Relaxed structures: K2NaBi

One point defect at a time was put into K2NaBi: Na vacancy; K vacancy; Bi vacancy. The perfect cell has 32 atoms. Its lattice was held, and the atoms relaxed.

K2NaBi (P63/mmc), relaxed in r2SCAN+rVV10:
{"group": "P6_3/mmc", "cell": {"a": 5.681, "c": 11.079}, "sites": [["Bi", "2c", "1/3", "2/3", 0.25], ["K", "4f", "1/3", "2/3", 0.5854], ["Na", "2b", 0, 0, 0.25]]}

A neutral Na vacancy in K2NaBi (P63/mmc), 32-atom cell, spin-polarized, relaxed in r2SCAN:
{"group": "P-6m2", "cell": {"a": 11.435, "c": 11.181}, "sites": [["Bi", "1d", "1/3", "2/3", 0.5], ["Bi", "1e", "2/3", "1/3", 0], ["Bi", "3j", 0.1659, 0.3318, 0], ["Bi", "3k", 0.3462, 0.1731, 0.5], ["K", "2h", "1/3", "2/3", 0.1698], ["K", "2i", "2/3", "1/3", 0.3322], ["K", "6n", 0.1565, 0.313, 0.3391], ["K", "6n", 0.3375, 0.1688, 0.1621], ["Na", "1a", 0, 0, 0], ["Na", "3j", 0.0035, 0.5018, 0], ["Na", "3k", 0.0066, 0.5033, 0.5]]}

A neutral Na vacancy in K2NaBi (P63/mmc), 32-atom cell, spin-polarized, relaxed in PBEsol:
{"group": "P-6m2", "cell": {"a": 11.369, "c": 11.092}, "sites": [["Bi", "1a", 0, 0, 0], ["Bi", "1f", "2/3", "1/3", 0.5], ["Bi", "3j", 0.0017, 0.5008, 0], ["Bi", "3k", 0.1608, 0.3216, 0.5], ["K", "2g", 0, 0, 0.3333], ["K", "2i", "2/3", "1/3", 0.171], ["K", "6n", 0.0221, 0.511, 0.3386], ["K", "6n", 0.1641, 0.3282, 0.1629], ["Na", "1c", "1/3", "2/3", 0], ["Na", "3j", 0.3371, 0.1685, 0], ["Na", "3k", 0.339, 0.1695, 0.5]]}

A neutral Na vacancy in K2NaBi (P63/mmc), 32-atom cell, spin-polarized, relaxed in r2SCAN+rVV10:
{"group": "P-6m2", "cell": {"a": 11.363, "c": 11.079}, "sites": [["Bi", "1d", "1/3", "2/3", 0.5], ["Bi", "1e", "2/3", "1/3", 0], ["Bi", "3j", 0.1659, 0.3318, 0], ["Bi", "3k", 0.3457, 0.1728, 0.5], ["K", "2h", "1/3", "2/3", 0.1698], ["K", "2i", "2/3", "1/3", 0.3318], ["K", "6n", 0.1565, 0.313, 0.3387], ["K", "6n", 0.3373, 0.1687, 0.1626], ["Na", "1a", 0, 0, 0], ["Na", "3j", 0.0033, 0.5017, 0], ["Na", "3k", 0.0066, 0.5033, 0.5]]}

A neutral K vacancy in K2NaBi (P63/mmc), 32-atom cell, spin-polarized, relaxed in r2SCAN:
{"group": "P3m1", "cell": {"a": 11.435, "c": 11.181}, "sites": [["Bi", "1a", 0, 0, 0.7762], ["Bi", "1b", "1/3", "2/3", 0.253], ["Bi", "3d", 0.001, 0.5005, 0.7463], ["Bi", "3d", 0.3412, 0.1706, 0.2444], ["K", "1a", 0, 0, 0.1101], ["K", "1b", "1/3", "2/3", 0.5818], ["K", "1b", "1/3", "2/3", 0.9125], ["K", "3d", 0.0064, 0.5032, 0.0853], ["K", "3d", 0.2845, 0.1422, 0.5684], ["K", "3d", 0.3408, 0.1704, 0.9109], ["K", "3d", 0.5058, 0.0116, 0.4185], ["Na", "1c", "2/3", "1/3", 0.239], ["Na", "1c", "2/3", "1/3", 0.7233], ["Na", "3d", 0.1622, 0.3245, 0.2623], ["Na", "3d", 0.167, 0.334, 0.7602]]}

A neutral K vacancy in K2NaBi (P63/mmc), 32-atom cell, spin-polarized, relaxed in PBEsol:
{"group": "P3m1", "cell": {"a": 11.369, "c": 11.092}, "sites": [["Bi", "1a", 0, 0, 0.7771], ["Bi", "1b", "1/3", "2/3", 0.253], ["Bi", "3d", 0.0011, 0.5006, 0.7466], ["Bi", "3d", 0.3412, 0.1706, 0.2442], ["K", "1a", 0, 0, 0.1104], ["K", "1b", "1/3", "2/3", 0.5805], ["K", "1b", "1/3", "2/3", 0.9132], ["K", "3d", 0.0068, 0.5034, 0.0857], ["K", "3d", 0.2798, 0.1399, 0.5662], ["K", "3d", 0.3416, 0.1708, 0.9113], ["K", "3d", 0.5073, 0.0147, 0.4196], ["Na", "1c", "2/3", "1/3", 0.2362], ["Na", "1c", "2/3", "1/3", 0.7202], ["Na", "3d", 0.1623, 0.3247, 0.2633], ["Na", "3d", 0.1671, 0.3342, 0.7614]]}

A neutral K vacancy in K2NaBi (P63/mmc), 32-atom cell, spin-polarized, relaxed in r2SCAN+rVV10:
{"group": "P3m1", "cell": {"a": 11.363, "c": 11.079}, "sites": [["Bi", "1a", 0, 0, 0.2529], ["Bi", "1c", "2/3", "1/3", 0.7766], ["Bi", "3d", 0.0078, 0.5039, 0.2443], ["Bi", "3d", 0.1663, 0.3325, 0.7461], ["K", "1a", 0, 0, 0.5817], ["K", "1a", 0, 0, 0.913], ["K", "1c", "2/3", "1/3", 0.1098], ["K", "3d", 0.008, 0.504, 0.9113], ["K", "3d", 0.1633, 0.3267, 0.0847], ["K", "3d", 0.1722, 0.3444, 0.4185], ["K", "3d", 0.5241, 0.0482, 0.5686], ["Na", "1b", "1/3", "2/3", 0.2391], ["Na", "1b", "1/3", "2/3", 0.722], ["Na", "3d", 0.3329, 0.1664, 0.7606], ["Na", "3d", 0.3423, 0.1712, 0.2627]]}

A neutral Bi vacancy in K2NaBi (P63/mmc), 32-atom cell, relaxed in r2SCAN:
{"group": "P-6m2", "cell": {"a": 11.435, "c": 11.181}, "sites": [["Bi", "1a", 0, 0, 0], ["Bi", "3j", 0.0005, 0.5002, 0], ["Bi", "3k", 0.1668, 0.3337, 0.5], ["K", "2g", 0, 0, 0.3336], ["K", "2i", "2/3", "1/3", 0.1626], ["K", "6n", 0.0139, 0.5069, 0.33], ["K", "6n", 0.1644, 0.3288, 0.1625], ["Na", "1c", "1/3", "2/3", 0], ["Na", "1d", "1/3", "2/3", 0.5], ["Na", "3j", 0.3339, 0.1669, 0], ["Na", "3k", 0.3252, 0.1626, 0.5]]}

A neutral Bi vacancy in K2NaBi (P63/mmc), 32-atom cell, relaxed in PBEsol:
{"group": "P-6m2", "cell": {"a": 11.369, "c": 11.092}, "sites": [["Bi", "1a", 0, 0, 0], ["Bi", "3j", 0.0005, 0.5003, 0], ["Bi", "3k", 0.1667, 0.3334, 0.5], ["K", "2g", 0, 0, 0.3343], ["K", "2i", "2/3", "1/3", 0.1634], ["K", "6n", 0.0156, 0.5078, 0.3292], ["K", "6n", 0.1639, 0.3279, 0.1628], ["Na", "1c", "1/3", "2/3", 0], ["Na", "1d", "1/3", "2/3", 0.5], ["Na", "3j", 0.3341, 0.1671, 0], ["Na", "3k", 0.3287, 0.1643, 0.5]]}

A neutral Bi vacancy in K2NaBi (P63/mmc), 32-atom cell, relaxed in r2SCAN+rVV10:
{"group": "P-6m2", "cell": {"a": 11.363, "c": 11.079}, "sites": [["Bi", "1a", 0, 0, 0], ["Bi", "3j", 0.0005, 0.5002, 0], ["Bi", "3k", 0.1668, 0.3336, 0.5], ["K", "2g", 0, 0, 0.3337], ["K", "2i", "2/3", "1/3", 0.1639], ["K", "6n", 0.014, 0.507, 0.3297], ["K", "6n", 0.1644, 0.3288, 0.1629], ["Na", "1c", "1/3", "2/3", 0], ["Na", "1d", "1/3", "2/3", 0.5], ["Na", "3j", 0.334, 0.167, 0], ["Na", "3k", 0.3271, 0.1636, 0.5]]}
